Relaxed structures: Cmc21 K2Se3(010) on Cmce Bi2TeO6(010)

1 cell of K2Se3(010) on 2 of Bi2TeO6(010), with [100] along [10-1]; the film is strained by +0.2% and −0.5% in the plane and +0.4% along its normal. The learned potential PET-MAD placed the film on the substrate, for up to three pairs of terminations. DFT then relaxed up to 6 Å on each side of the interface, with the rest of the substrate held and the rest of the film rigid, and the same atoms of each slab alone.

The interface (24 Bi, 20 K, 72 O, 30 Se and 12 Te atoms), relaxed in r2SCAN+rVV10:
158
Lattice="5.362 5.3732 0 -5.362 5.3732 0 0 0 64" pbc="T T F"
O -1.409 1.718 6.613
O -4.091 6.346 6.615
O 1.271 6.346 6.615
O -1.409 7.091 6.613
Bi 0.225 2.377 7.672
Bi -2.455 5.683 7.664
Bi 2.907 5.683 7.664
Bi 0.225 7.751 7.672
O -0.152 0.562 8.937
O -0.152 5.935 8.937
O -2.833 7.492 8.94
O 2.529 7.492 8.94
O -1.135 3.772 10.256
O -3.817 4.286 10.255
O 1.545 4.286 10.255
O -1.135 9.145 10.256
Te 2.643 2.679 10.747
Te -0.037 5.378 10.746
Te 5.325 5.378 10.746
Te 2.643 8.053 10.747
O 1.063 1.587 11.21
O -1.618 6.473 11.213
O 3.744 6.473 11.213
O 1.063 6.96 11.21
O -2.681 3.08 12.584
O 2.681 3.08 12.584
O 0 4.98 12.584
O 0 10.353 12.584
Bi 0 2.739 13.598
Bi -2.681 5.321 13.598
Bi 2.681 5.321 13.598
Bi 0 8.112 13.598
O -1.341 1.343 14.904
O 1.341 1.343 14.904
O -4.022 4.03 14.865
O -1.341 4.03 14.865
O 1.341 4.03 14.865
O 4.021 4.03 14.865
O -1.341 6.717 14.904
O 1.341 6.717 14.904
Bi 0 0.052 16.171
Bi 0 5.425 16.171
Bi -2.681 8.008 16.171
Bi 2.681 8.008 16.171
O 0 2.293 17.186
O -2.681 5.766 17.186
O 2.681 5.766 17.186
O 0 7.667 17.186
O -4.021 4.03 18.566
O -1.341 4.03 18.566
O 1.341 4.03 18.566
O 4.022 4.03 18.566
Te 0 2.687 19.007
Te -2.681 5.373 19.007
Te 2.681 5.373 19.007
Te 0 8.06 19.007
O -1.341 1.343 19.449
O 1.341 1.343 19.449
O -1.341 6.717 19.449
O 1.341 6.717 19.449
O 0 3.08 20.829
O -2.681 4.98 20.829
O 2.681 4.98 20.829
O 0 8.453 20.829
Bi -2.681 2.739 21.843
Bi 2.681 2.739 21.843
Bi 0 5.321 21.843
Bi 0 10.695 21.843
O -1.341 1.343 23.149
O 1.341 1.343 23.149
O -4.022 4.03 23.111
O -1.341 4.03 23.111
O 1.341 4.03 23.111
O 4.021 4.03 23.111
O -1.341 6.717 23.149
O 1.341 6.717 23.149
Bi 0 2.635 24.417
Bi -2.681 5.425 24.417
Bi 2.681 5.425 24.417
Bi 0 8.008 24.417
O 0 0.393 25.431
O 0 5.766 25.431
O -2.681 7.667 25.431
O 2.681 7.667 25.431
O 1.072 3.81 26.812
O 3.77 4.249 26.821
O -1.611 4.27 26.853
O 1.052 9.11 26.918
Te -0.009 5.378 27.246
Te 2.623 2.675 27.281
Te 5.31 5.362 27.256
Te 2.684 8.039 27.261
O -3.807 6.384 27.648
O -1.105 1.596 27.704
O 1.554 6.475 27.726
O -1.134 6.942 27.694
O 2.546 3.103 29.07
O -2.764 3.164 29.103
O -0.198 4.902 29.062
O -0.118 10.249 29.107
Bi 0.231 8.287 30.007
Bi -2.489 5.143 30.063
Bi 0.859 3.926 30.738
O 1.908 5.677 31.14
O -3.929 4.114 31.284
Bi 3.98 5.581 31.382
O -1.324 8.904 31.386
O -1.028 4.731 31.532
K -2.398 3.326 33.29
K -1.033 7.112 33.283
Se 1.049 2.717 33.902
Se 3.67 5.433 34.204
Se 1.346 4.992 34.516
Se -4.008 5.07 35.501
Se -1.699 5.392 36.025
Se 0.973 8.13 35.986
K -0.997 2.165 36.602
K 3.131 3.228 36.733
K 0.474 5.959 38.505
K -3.711 4.776 38.667
Se 0.985 2.724 39.286
Se 3.701 5.456 39.288
Se -1.328 2.393 39.819
Se -1.327 7.765 40.654
Se -1.657 5.454 41.187
Se 0.986 8.1 41.183
K 1.651 4.775 41.807
K 0.474 0.586 41.967
K -2.207 3.272 43.704
K -1.029 7.463 43.866
Se 1.02 2.769 44.487
Se 3.667 5.411 44.485
Se 1.353 5.079 45.018
Se -4.008 5.078 45.853
Se -1.695 5.413 46.382
Se 1.024 8.141 46.386
K -1.03 2.088 47.006
K 3.155 3.272 47.166
K 0.474 5.959 48.903
K -3.711 4.776 49.065
Se 0.985 2.724 49.684
Se 3.701 5.456 49.686
Se -1.328 2.393 50.217
Se -1.327 7.765 51.052
Se -1.657 5.454 51.585
Se 0.986 8.1 51.581
K 1.651 4.775 52.205
K 0.474 0.586 52.365
K -2.235 3.298 54.082
K -0.989 7.429 54.231
Se 1.012 2.756 54.917
Se 3.674 5.415 54.913
Se 1.353 5.077 55.43
Se -3.968 5.053 56.325
Se -1.659 5.402 56.822
Se 1.023 8.119 56.821
K -1.164 2.213 57.326
K -2.11 8.537 57.372

The strained slab of Cmc21 K2Se3(010) alone (20 K and 30 Se atoms), relaxed in r2SCAN+rVV10:
50
Lattice="5.362 5.3732 0 -5.362 5.3732 0 0 0 38.4" pbc="T T F"
K -2.109 3.175 7.285
K -1.136 7.569 7.324
Se 1.045 2.73 7.818
Se 3.705 5.388 7.813
Se 1.383 5.053 8.284
Se -4.022 5.088 9.233
Se -1.688 5.397 9.737
Se 1.034 8.127 9.736
K -0.984 2.045 10.39
K 3.127 3.302 10.521
K 0.48 5.951 12.27
K -3.705 4.768 12.432
Se 0.991 2.717 13.051
Se 3.707 5.448 13.053
Se -1.322 2.385 13.584
Se -1.322 7.757 14.419
Se 0.992 8.092 14.948
Se -1.651 5.446 14.951
K 1.656 4.767 15.572
K 0.48 0.578 15.732
K -2.201 3.265 17.469
K -1.024 7.455 17.631
Se 3.672 5.404 18.25
Se 1.026 2.762 18.252
Se 1.359 5.072 18.783
Se -4.003 5.07 19.618
Se -1.689 5.405 20.147
Se 1.03 8.133 20.151
K -1.025 2.081 20.771
K 3.161 3.264 20.931
K 0.48 5.951 22.668
K -3.705 4.768 22.83
Se 0.991 2.717 23.449
Se 3.707 5.448 23.451
Se -1.322 2.385 23.982
Se -1.322 7.757 24.817
Se -1.651 5.446 25.349
Se 0.992 8.092 25.346
K 1.656 4.767 25.97
K 0.48 0.578 26.13
K -2.229 3.29 27.847
K -0.983 7.421 27.996
Se 1.017 2.749 28.683
Se 3.68 5.407 28.678
Se 1.359 5.07 29.195
Se -3.962 5.045 30.09
Se -1.653 5.394 30.587
Se 1.029 8.112 30.586
K -1.158 2.206 31.091
K -2.104 8.53 31.137

The interface (24 Bi, 20 K, 72 O, 30 Se and 12 Te atoms), relaxed in r2SCAN+rVV10:
158
Lattice="5.362 5.3732 0 -5.362 5.3732 0 0 0 64.8" pbc="T T F"
O -1.409 1.718 6.609
O -4.091 6.346 6.612
O 1.271 6.346 6.612
O -1.409 7.091 6.609
Bi 0.225 2.377 7.669
Bi -2.455 5.683 7.66
Bi 2.907 5.683 7.66
Bi 0.225 7.751 7.669
O -0.152 0.562 8.934
O -0.152 5.935 8.934
O -2.833 7.492 8.936
O 2.529 7.492 8.936
O -1.135 3.772 10.252
O -3.817 4.286 10.251
O 1.545 4.286 10.251
O -1.135 9.145 10.252
Te 2.643 2.679 10.744
Te -0.037 5.378 10.743
Te 5.325 5.378 10.743
Te 2.643 8.053 10.744
O 1.063 1.587 11.207
O -1.618 6.473 11.209
O 3.744 6.473 11.209
O 1.063 6.96 11.207
O -2.681 3.08 12.58
O 2.681 3.08 12.58
O 0 4.98 12.58
O 0 10.353 12.58
Bi 0 2.739 13.594
Bi -2.681 5.321 13.594
Bi 2.681 5.321 13.594
Bi 0 8.112 13.594
O -1.341 1.343 14.9
O 1.341 1.343 14.9
O -4.022 4.03 14.862
O -1.341 4.03 14.862
O 1.341 4.03 14.862
O 4.021 4.03 14.862
O -1.341 6.717 14.9
O 1.341 6.717 14.9
Bi 0 0.052 16.168
Bi 0 5.425 16.168
Bi -2.681 8.008 16.168
Bi 2.681 8.008 16.168
O 0 2.293 17.182
O -2.681 5.766 17.182
O 2.681 5.766 17.182
O 0 7.667 17.182
O -4.021 4.03 18.562
O -1.341 4.03 18.562
O 1.341 4.03 18.562
O 4.022 4.03 18.562
Te 0 2.687 19.004
Te -2.681 5.373 19.004
Te 2.681 5.373 19.004
Te 0 8.06 19.004
O -1.341 1.343 19.445
O 1.341 1.343 19.445
O -1.341 6.717 19.445
O 1.341 6.717 19.445
O 0 3.08 20.826
O -2.681 4.98 20.826
O 2.681 4.98 20.826
O 0 8.453 20.826
Bi -2.681 2.739 21.84
Bi 2.681 2.739 21.84
Bi 0 5.321 21.84
Bi 0 10.695 21.84
O -1.341 1.343 23.146
O 1.341 1.343 23.146
O -4.022 4.03 23.107
O -1.341 4.03 23.107
O 1.341 4.03 23.107
O 4.021 4.03 23.107
O -1.341 6.717 23.146
O 1.341 6.717 23.146
Bi 0 2.635 24.413
Bi -2.681 5.425 24.413
Bi 2.681 5.425 24.413
Bi 0 8.008 24.413
O 0 0.393 25.427
O 0 5.766 25.427
O -2.681 7.667 25.427
O 2.681 7.667 25.427
O -1.593 4.287 26.818
O 3.727 4.271 26.846
O 1.085 9.166 26.849
O 1.057 3.792 26.885
Te 2.64 2.681 27.248
Te 2.646 8.069 27.246
Te -0.047 5.398 27.259
Te 5.332 5.388 27.276
O -1.122 1.637 27.641
O -3.789 6.472 27.682
O 1.567 6.451 27.679
O -1.121 7.002 27.745
O 2.52 3.12 29.102
O -2.611 3.185 29.053
O -0.06 4.982 29.117
O -0.173 10.299 29.061
Bi 2.61 5.032 30.11
Bi -0.274 3.094 30.184
Bi -3.771 4.063 30.724
Bi -1.17 7.29 30.814
O 0.884 7.478 30.928
O -1.345 9.329 31.302
O 1.167 4.13 31.413
O -1.769 3.667 31.515
Se -3.812 6.678 33.127
K 2.924 4.754 33.62
Se -1.51 6.99 33.679
Se -4.402 4.504 33.768
K -0.901 3.779 33.897
K 0.58 7.719 36.191
K -3.635 6.514 36.31
Se -1.549 1.766 36.693
Se 1.124 4.457 36.693
Se -1.181 4.068 37.231
Se 4.125 4.137 38.22
Se -4.277 4.459 38.737
Se -1.558 7.186 38.74
K 1.749 6.507 39.36
K 0.573 2.318 39.52
K -2.108 5.005 41.258
K -0.93 9.195 41.419
Se -1.597 1.77 42.039
Se 1.119 4.501 42.04
Se 1.452 6.811 42.572
Se -3.909 6.81 43.407
Se -4.239 4.5 43.939
Se -1.596 7.145 43.936
K -0.932 3.82 44.559
K 3.254 5.004 44.719
K 0.573 7.691 46.457
K -3.612 6.508 46.618
Se -1.562 1.815 47.239
Se 1.084 4.457 47.238
Se -1.229 4.125 47.771
Se -1.228 9.497 48.606
Se -4.277 4.459 49.135
Se -1.558 7.186 49.138
K 1.749 6.507 49.758
K 0.573 2.318 49.918
K -2.108 5.005 51.656
K -0.93 9.195 51.817
Se -1.597 1.77 52.437
Se 1.119 4.501 52.438
Se 1.452 6.811 52.97
Se -3.888 6.789 53.868
Se -4.244 4.487 54.422
Se -1.585 7.147 54.421
K -0.907 3.802 54.943
K 3.258 5.011 54.975
K 0.719 7.54 56.782
K -3.673 6.575 57.135
Se 1.202 4.441 57.535
Se -1.56 1.71 57.551
Se -1.013 3.925 58.19

The strained slab of Cmc21 K2Se3(010) alone (20 K and 30 Se atoms), relaxed in r2SCAN+rVV10:
50
Lattice="5.362 5.3732 0 -5.362 5.3732 0 0 0 38.4" pbc="T T F"
Se -3.628 6.561 6.546
Se -4.215 4.391 7.321
Se -1.459 7.137 7.327
K -0.989 3.908 7.63
K 3.402 4.875 7.976
K -3.591 6.518 9.803
K 0.587 7.707 9.793
Se -1.536 1.807 10.398
Se 1.108 4.457 10.397
Se -1.203 4.12 10.912
Se -1.225 9.516 11.838
Se -4.27 4.472 12.352
Se -1.55 7.199 12.355
K 1.757 6.52 12.975
K 0.581 2.331 13.135
K -2.101 5.018 14.873
K -0.923 9.208 15.034
Se -1.589 1.783 15.653
Se 1.126 4.514 15.655
Se 1.459 6.824 16.187
Se -3.902 6.823 17.021
Se -4.231 4.513 17.554
Se -1.589 7.158 17.551
K -0.924 3.833 18.174
K 3.261 5.017 18.334
K 0.58 7.704 20.072
K -3.604 6.521 20.233
Se -1.555 1.828 20.854
Se 1.092 4.47 20.853
Se -1.222 4.138 21.386
Se -1.221 9.51 22.221
Se -4.27 4.472 22.75
Se -1.55 7.199 22.753
K 1.757 6.52 23.373
K 0.581 2.331 23.533
K -2.101 5.018 25.271
K -0.923 9.208 25.432
Se -1.589 1.783 26.052
Se 1.126 4.514 26.053
Se 1.459 6.824 26.585
Se -3.88 6.802 27.483
Se -4.237 4.5 28.037
Se -1.577 7.16 28.036
K -0.9 3.815 28.558
K 3.266 5.024 28.59
K 0.726 7.553 30.397
K -3.665 6.588 30.749
Se 1.209 4.454 31.15
Se -1.553 1.723 31.166
Se -1.006 3.938 31.804
